Relaxed structures from a DFT study of the aqueous cleavage of the Ga-As bond of Ga(OH)2(H2O)-AsH2 (a cluster model of GaAs) by water; 2 further explicit waters, hydrolysis

They can include metastable forms and fragments. Learned potentials proposed many of the starting structures.

The reactants' complex (1 As, 1 Ga, 12 H and 6 O atoms, singlet), relaxed in B3LYP-D4 in a continuum of water:
20
pbc="F F F"
O 1.194 1.135 0.868
Ga -0.661 1.152 0.61
O -1.206 -0.383 1.526
O -0.841 0.451 -1.276
As -1.877 3.239 0.849
O -0.577 -2.811 0.597
O 0.57 -1.673 -1.604
O 2.784 -0.477 -0.549
H 1.559 2.032 0.843
H -2.153 -0.359 1.727
H -0.63 1.104 -1.964
H -0.278 -0.388 -1.468
H -1.221 3.829 -0.398
H -3.07 2.706 0.059
H -0.81 -1.921 0.99
H 0.046 -3.21 1.222
H 0.207 -2.201 -0.848
H 1.445 -1.345 -1.275
H 2.225 0.13 0.015
H 3.295 -1.011 0.077

The products' complex (1 As, 1 Ga, 12 H and 6 O atoms, singlet), relaxed in B3LYP-D4 in a continuum of water:
20
pbc="F F F"
O -1.897 0.595 -2.073
Ga -0.197 0.505 -1.382
O 0.071 1.719 -0.015
O 1.277 0.619 -2.469
As -2.586 -0.587 1.579
O -0.082 -1.303 -0.581
O 2.337 1.054 1.278
O 2.194 -1.558 0.617
H -2.037 -0.069 -2.764
H -0.664 1.71 0.617
H 2.896 -1.792 -0.01
H 1.151 0.143 -3.304
H -4.063 -0.602 1.213
H -2.521 0.93 1.696
H -2.838 -0.799 3.066
H -0.783 -1.409 0.102
H 3.06 1.554 0.87
H 1.511 1.358 0.81
H 0.812 -1.462 -0.113
H 2.36 -0.606 0.862

An intermediate (1 As, 1 Ga, 12 H and 6 O atoms, singlet), relaxed in B3LYP-D4 in a continuum of water:
20
pbc="F F F"
O -0.978 -0.216 -1.325
Ga -0.191 -1.336 -0.058
O 0.055 -3.091 -0.571
O -1.199 -1.277 1.501
As 1.975 -0.167 0.346
O -1.185 2.266 -0.085
O 0.871 0.759 -3.079
O -0.952 1.21 2.528
H -1.787 -0.589 -1.707
H 0.616 -3.157 -1.358
H -1.072 0.271 2.223
H -0.936 -1.97 2.126
H 3.079 -0.479 -0.617
H 1.908 1.328 0.305
H -1.156 1.414 -0.577
H 2.609 -0.439 1.676
H 0.999 1.678 -2.801
H 0.182 0.408 -2.461
H -1.727 1.4 3.077
H -1.113 1.988 0.854

A reactant or product on its own (6 H and 3 O atoms, singlet), relaxed in B3LYP-D4 in a continuum of water:
9
pbc="F F F"
O -0.578 -0.355 -0.961
O 0.161 2.115 0.052
O -0.077 -2.346 0.892
H -0.302 0.527 -0.615
H -0.088 -0.463 -1.79
H 0.806 2.024 0.771
H -0.595 2.565 0.462
H -0.212 -1.635 0.221
H 0.885 -2.432 0.968
